Relaxed point defects in MgGdCu4 (F-43m)

Each is one defect in a periodic cell, named by the atoms that it adds and removes. Nearby atoms may have rearranged, and its site needn't be the most stable one. Unless it was free, the lattice is the bulk crystal's, which may come from another functional.

One interstitial H atom (Cu24Gd6HMg6, net moment 0.1 μB), relaxed in r2SCAN with the lattice free:
37
Lattice="3.6252 3.6139 7.208 0.0402 10.8402 10.7927 -7.1964 -7.2255 -0.0281" pbc="T T T"
Cu -4.46 -2.683 2.637
Cu -0.865 0.901 2.652
Mg -3.542 -0.007 3.542
Cu -4.494 -4.499 4.455
Gd -5.373 -1.776 5.318
Gd -1.762 1.776 5.385
Cu 0.93 2.713 6.248
Cu -2.64 -0.907 6.255
Cu -4.481 0.904 6.271
Cu -0.863 4.529 6.273
Mg -3.554 -3.445 7.166
Mg -7.146 -0.006 7.168
Mg -3.57 3.593 7.167
Cu -4.467 -0.892 8.083
Cu -2.65 0.911 8.093
Cu -0.856 2.684 8.081
Cu 0.979 4.515 8.072
Gd -5.388 1.816 9
Gd -1.757 5.387 8.966
Cu -2.644 2.691 9.841
Cu -0.915 8.069 9.799
Cu -4.47 4.526 9.86
Cu 0.963 6.263 9.871
Mg -3.558 -0.002 10.761
Mg -3.52 7.224 10.761
H 0.066 9.029 10.77
Cu -4.429 2.722 11.691
Cu -2.625 4.53 11.679
Cu -0.843 6.264 11.687
Cu 1.035 8.069 11.755
Gd -1.685 9.03 12.525
Gd -5.299 5.451 12.579
Cu -2.601 6.318 13.461
Cu 1.004 9.939 13.493
Cu -2.613 8.147 15.271
Cu -0.832 9.908 15.269
Cu 0.978 11.758 15.286
